Relaxed structures: Cmcm Ta3N5(110) on P63/mmc WSe2(0001)

1 cell of Ta3N5(110) on 6 of WSe2(0001), with [1-10] along [1-100]; the film is strained by +4.4% and −3.6% in the plane and −0.7% along its normal. The learned potential PET-MAD placed the film on the substrate, for up to three pairs of terminations. DFT then relaxed up to 6 Å on each side of the interface, with the rest of the substrate held and the rest of the film rigid, and the same atoms of each slab alone.

The strained slab of Cmcm Ta3N5(110) alone (70 N and 42 Ta atoms), relaxed in r2SCAN+rVV10:
112
Lattice="0 5.7146 0 -9.8979 0 0 0 0 38.4" pbc="T T F"
N -8.376 1.386 7.312
N -4.865 1.354 7.296
N -1.667 0.702 7.624
Ta -6.62 0.527 7.87
N -7.888 4.611 8.126
Ta -9.704 5.704 8.083
Ta -3.546 5.699 8.08
N -5.359 4.639 8.295
N -2.959 3.669 8.433
N -0.38 3.71 8.552
Ta -8.489 2.914 8.765
Ta -4.741 2.909 8.792
Ta -1.67 2.282 9.043
N -6.616 1.742 9.343
N -9.777 1.084 9.609
N -3.455 1.085 9.604
N -8.366 3.095 10.859
N -4.85 3.083 10.867
N -1.668 2.411 11.113
Ta -6.616 2.017 11.346
Ta -9.693 1.348 11.601
Ta -3.531 1.346 11.603
N -7.896 0.51 11.908
N -5.333 0.507 11.909
N -2.952 5.266 12.18
N -0.381 5.274 12.182
Ta -8.479 4.446 12.454
Ta -4.756 4.452 12.46
Ta -1.664 3.773 12.684
N -6.617 3.35 12.871
N -9.803 2.674 13.117
N -3.413 2.66 13.116
N -8.37 4.559 14.48
N -4.864 4.559 14.487
N -1.666 3.877 14.728
Ta -6.622 3.452 14.914
Ta -9.705 2.78 15.145
Ta -3.529 2.775 15.14
N -5.324 1.93 15.416
N -7.9 1.948 15.453
N -0.38 0.999 15.748
N -2.956 1.009 15.78
Ta -8.479 0.162 16.052
Ta -4.756 0.168 16.058
Ta -1.664 5.204 16.282
N -6.617 4.781 16.469
N -9.803 4.105 16.715
N -3.413 4.091 16.714
N -8.37 0.275 18.079
N -4.864 0.275 18.085
N -1.666 5.308 18.326
Ta -6.622 4.883 18.512
Ta -9.705 4.21 18.743
Ta -3.529 4.206 18.739
N -5.324 3.361 19.015
N -7.9 3.378 19.051
N -0.38 2.43 19.346
N -2.956 2.44 19.379
Ta -8.479 1.593 19.651
Ta -4.756 1.599 19.656
Ta -1.664 0.92 19.88
N -6.617 0.497 20.068
N -9.803 5.535 20.313
N -3.413 5.522 20.313
N -8.37 1.706 21.677
N -4.864 1.706 21.683
N -1.666 1.025 21.924
Ta -6.622 0.6 22.11
Ta -9.705 5.641 22.341
Ta -3.529 5.637 22.337
N -7.9 4.809 22.649
N -5.324 4.792 22.613
N -0.38 3.861 22.944
N -2.956 3.87 22.977
Ta -8.479 3.024 23.249
Ta -4.756 3.03 23.254
Ta -1.664 2.351 23.478
N -6.617 1.928 23.666
N -3.413 1.239 23.911
N -9.803 1.252 23.911
N -8.37 3.137 25.275
N -4.864 3.137 25.281
N -1.666 2.456 25.523
Ta -6.622 2.031 25.709
Ta -9.705 1.358 25.939
Ta -3.529 1.353 25.935
N -7.9 0.526 26.248
N -5.324 0.508 26.211
N -2.951 5.29 26.485
N -0.384 5.294 26.457
Ta -4.746 4.446 26.81
Ta -8.486 4.451 26.8
Ta -1.68 3.779 27.044
N -6.633 3.358 27.288
N -9.798 2.732 27.523
N -3.41 2.701 27.533
N -8.384 4.721 28.798
N -4.881 4.73 28.791
N -1.683 4.048 29.064
Ta -6.628 3.508 29.366
Ta -9.716 2.906 29.601
Ta -3.529 2.883 29.673
N -5.331 2.06 29.773
N -0.447 1.162 30.016
N -7.936 2.154 30.038
Ta -8.518 0.11 30.318
Ta -4.787 0.1 30.325
N -2.967 1.227 30.44
Ta -1.688 5.3 30.515
N -6.633 5.15 30.801
N -3.446 4.401 31.058
N -9.837 4.479 31.093
